Relaxed structures: R3m Sb2TeSe2(0001) on Pnma Cd2GeAs4(100)

6 cells of Sb2TeSe2(0001) on 1 of Cd2GeAs4(100), with [10-10] along [010]; the film is strained by +4.1% and +3.2% in the plane and −3.8% along its normal. The learned potential PET-MAD placed the film on the substrate, for up to three pairs of terminations. DFT then relaxed up to 6 Å on each side of the interface, with the rest of the substrate held and the rest of the film rigid, and the same atoms of each slab alone.

The interface (56 As, 28 Cd, 14 Ge, 36 Sb, 36 Se and 18 Te atoms), relaxed in r2SCAN+rVV10:
188
Lattice="7.4164 0 0 0 12.7301 0 0 0 67.2" pbc="T T F"
As 1.854 12.379 7.557
Ge 5.564 5.443 7.73
As 1.857 5.374 7.844
As 3.788 8.623 8.167
As 7.34 8.62 8.163
Cd 0.331 1.641 8.458
Cd 3.379 1.635 8.463
As 3.714 4.215 8.924
As 7.415 4.215 8.923
Ge 1.857 7.505 9.13
Cd 0.101 11.1 9.198
Cd 3.604 11.102 9.2
As 5.566 0.368 9.336
As 5.563 7.472 9.351
As 1.854 0.993 11.417
Cd 0.178 4.727 11.504
Cd 3.529 4.726 11.505
As 1.855 6.883 11.518
Ge 5.564 1.029 11.64
As 3.794 10.509 11.869
As 7.333 10.507 11.87
As 0.098 2.228 12.531
As 3.61 2.228 12.531
Ge 1.854 11.678 12.782
As 5.562 5.852 12.881
Cd 3.898 8.021 12.873
Cd 7.226 8.021 12.873
As 5.562 11.749 13.035
As 1.854 5.384 14.993
As 1.854 12.217 15.146
Cd 0.19 1.656 15.155
Cd 3.518 1.656 15.155
Ge 5.562 5.313 15.245
As 3.806 8.593 15.496
As 7.318 8.593 15.496
As 0.098 4.137 16.147
As 3.61 4.137 16.147
Ge 1.854 7.417 16.397
As 5.562 0.513 16.497
Cd 3.898 11.075 16.488
Cd 7.226 11.075 16.488
As 5.562 7.346 16.65
As 1.854 0.981 18.608
Cd 0.19 4.71 18.77
Cd 3.518 4.71 18.77
As 1.854 6.878 18.762
Ge 5.562 1.052 18.861
As 3.806 10.502 19.111
As 7.318 10.502 19.111
As 0.098 2.228 19.762
As 3.61 2.228 19.762
Ge 1.854 11.678 20.012
As 5.562 5.852 20.112
Cd 3.898 8.021 20.103
Cd 7.226 8.021 20.103
As 5.562 11.749 20.265
As 1.854 5.384 22.223
Cd 0.19 1.656 22.386
Cd 3.518 1.656 22.386
As 1.854 12.217 22.377
Ge 5.562 5.313 22.476
As 3.806 8.593 22.727
As 7.318 8.593 22.727
As 0.098 4.137 23.377
As 3.61 4.137 23.377
Ge 1.854 7.417 23.628
As 5.562 0.513 23.727
Cd 3.898 11.075 23.718
Cd 7.226 11.075 23.718
As 5.562 7.346 23.88
As 1.854 0.981 25.838
Cd 0.19 4.71 26.001
Cd 3.518 4.71 26.001
As 1.854 6.878 25.992
Ge 5.562 1.052 26.091
As 3.806 10.502 26.342
As 7.318 10.502 26.342
As 0.101 2.226 26.993
As 3.605 2.226 26.994
As 5.547 5.845 27.35
Cd 7.197 8.004 27.281
Ge 1.858 11.688 27.256
Cd 3.892 8.028 27.368
As 5.564 11.731 27.474
Cd 7.315 1.534 29.599
Cd 3.748 1.617 29.63
As 1.815 5.286 29.635
As 1.853 12.3 29.588
Ge 5.529 5.29 29.728
As 7.408 8.6 29.865
As 3.743 8.549 29.998
Cd 6.974 11.13 30.387
As 0.038 4.035 30.598
As 3.61 4.101 30.692
Cd 3.973 11.076 30.689
As 5.638 7.41 31.031
Ge 1.813 7.421 31.107
As 5.525 0.459 31.303
Te 0.452 0.374 33.818
Te 0.434 4.632 33.839
Te 4.104 2.505 33.871
Te 4.058 6.667 33.907
Te 0.436 8.841 33.85
Te 4.086 10.928 33.871
Sb 2.851 0.385 35.551
Sb 6.594 2.475 35.575
Sb 2.858 4.587 35.583
Sb 6.605 6.725 35.604
Sb 2.855 8.827 35.575
Sb 6.644 10.996 35.6
Se 5.414 0.359 37.345
Se 1.594 10.97 37.344
Se 1.622 2.434 37.371
Se 5.401 4.598 37.36
Se 1.583 6.738 37.377
Se 5.373 8.867 37.363
Sb 0.401 0.357 39.133
Sb 4.109 2.479 39.133
Sb 0.401 4.601 39.133
Sb 4.109 6.722 39.133
Sb 0.401 8.844 39.133
Sb 4.109 10.966 39.133
Se 2.868 0.357 40.57
Se 6.576 2.479 40.57
Se 2.868 4.601 40.57
Se 6.576 6.722 40.57
Se 2.868 8.844 40.57
Se 6.576 10.966 40.57
Te 5.362 0.356 43.453
Te 1.654 2.478 43.453
Te 5.362 4.599 43.453
Te 1.654 6.721 43.453
Te 5.362 8.843 43.453
Te 1.654 10.964 43.453
Sb 0.409 0.355 45.157
Sb 4.117 2.477 45.157
Sb 0.409 4.598 45.157
Sb 4.117 6.72 45.157
Sb 0.409 8.842 45.157
Sb 4.117 10.963 45.157
Se 2.877 0.356 46.93
Se 6.585 2.478 46.93
Se 2.877 4.6 46.93
Se 6.585 6.721 46.93
Se 2.877 8.843 46.93
Se 6.585 10.965 46.93
Sb 5.345 0.357 48.673
Sb 1.637 2.479 48.673
Sb 5.345 4.601 48.673
Sb 1.637 6.722 48.673
Sb 5.345 8.844 48.673
Sb 1.637 10.966 48.673
Se 0.396 0.357 50.109
Se 4.104 2.479 50.109
Se 0.396 4.601 50.109
Se 4.104 6.722 50.109
Se 0.396 8.844 50.109
Se 4.104 10.966 50.109
Te 2.89 0.356 52.992
Te 6.598 2.478 52.992
Te 2.89 4.599 52.992
Te 6.598 6.721 52.992
Te 2.89 8.843 52.992
Te 6.598 10.964 52.992
Sb 5.353 0.355 54.697
Sb 1.645 2.477 54.697
Sb 5.353 4.598 54.697
Sb 1.645 6.72 54.697
Sb 5.353 8.842 54.697
Sb 1.645 10.963 54.697
Se 0.408 0.359 56.475
Se 4.117 2.481 56.475
Se 0.408 4.602 56.475
Se 4.117 6.724 56.475
Se 0.408 8.846 56.475
Se 4.117 10.967 56.475
Sb 2.866 0.354 58.25
Sb 6.574 2.476 58.25
Sb 2.866 4.597 58.25
Sb 6.574 6.719 58.25
Sb 2.866 8.841 58.25
Sb 6.574 10.962 58.25
Se 5.339 0.356 59.668
Se 1.631 2.478 59.668
Se 5.339 4.6 59.668
Se 1.631 6.722 59.668
Se 5.339 8.843 59.668
Se 1.631 10.965 59.668

The strained slab of R3m Sb2TeSe2(0001) alone (36 Sb, 36 Se and 18 Te atoms), relaxed in r2SCAN+rVV10:
90
Lattice="7.4164 0 0 0 12.7301 0 0 0 40.32" pbc="T T F"
Te 0.42 0.385 7.255
Te 4.128 2.507 7.256
Te 0.42 4.628 7.255
Te 4.128 6.751 7.255
Te 0.421 8.872 7.254
Te 4.128 10.994 7.255
Sb 2.891 0.385 8.962
Sb 6.6 2.507 8.962
Sb 2.891 4.63 8.963
Sb 6.6 6.751 8.962
Sb 2.891 8.872 8.962
Sb 6.6 10.994 8.962
Se 5.36 0.384 10.727
Se 1.651 2.506 10.726
Se 5.36 4.627 10.726
Se 1.651 6.749 10.727
Se 5.36 8.871 10.726
Se 1.651 10.993 10.726
Sb 0.409 0.385 12.502
Sb 4.117 2.506 12.502
Sb 0.409 4.628 12.502
Sb 4.117 6.75 12.502
Sb 0.409 8.871 12.502
Sb 4.117 10.993 12.502
Se 2.876 0.385 13.938
Se 6.584 2.506 13.938
Se 2.876 4.628 13.938
Se 6.584 6.75 13.938
Se 2.876 8.871 13.938
Se 6.584 10.993 13.938
Te 5.37 0.383 16.821
Te 1.662 2.505 16.821
Te 5.37 4.627 16.821
Te 1.662 6.748 16.821
Te 5.37 8.87 16.821
Te 1.662 10.992 16.821
Sb 0.417 0.382 18.526
Sb 4.125 2.504 18.526
Sb 0.417 4.626 18.526
Sb 4.125 6.747 18.526
Sb 0.417 8.869 18.526
Sb 4.125 10.991 18.526
Se 2.885 0.384 20.298
Se 6.593 2.505 20.298
Se 2.885 4.627 20.298
Se 6.593 6.749 20.298
Se 2.885 8.87 20.298
Se 6.593 10.992 20.298
Sb 5.353 0.385 22.041
Sb 1.645 2.506 22.041
Sb 5.353 4.628 22.041
Sb 1.645 6.75 22.041
Sb 5.353 8.871 22.041
Sb 1.645 10.993 22.041
Se 0.404 0.385 23.477
Se 4.112 2.506 23.477
Se 0.404 4.628 23.477
Se 4.112 6.75 23.477
Se 0.404 8.871 23.477
Se 4.112 10.993 23.477
Te 2.898 0.383 26.36
Te 6.606 2.505 26.36
Te 2.898 4.627 26.36
Te 6.606 6.748 26.36
Te 2.898 8.87 26.36
Te 6.606 10.992 26.36
Sb 5.362 0.382 28.065
Sb 1.653 2.504 28.065
Sb 5.362 4.626 28.065
Sb 1.653 6.747 28.065
Sb 5.362 8.869 28.065
Sb 1.653 10.991 28.065
Se 0.417 0.386 29.843
Se 4.125 2.508 29.843
Se 0.417 4.63 29.843
Se 4.125 6.752 29.843
Se 0.417 8.873 29.843
Se 4.125 10.995 29.843
Sb 2.875 0.381 31.619
Sb 6.583 2.503 31.619
Sb 2.875 4.625 31.619
Sb 6.583 6.746 31.619
Sb 2.875 8.868 31.619
Sb 6.583 10.99 31.619
Se 5.347 0.384 33.036
Se 1.639 2.506 33.036
Se 5.347 4.627 33.036
Se 1.639 6.749 33.036
Se 5.347 8.871 33.036
Se 1.639 10.992 33.036
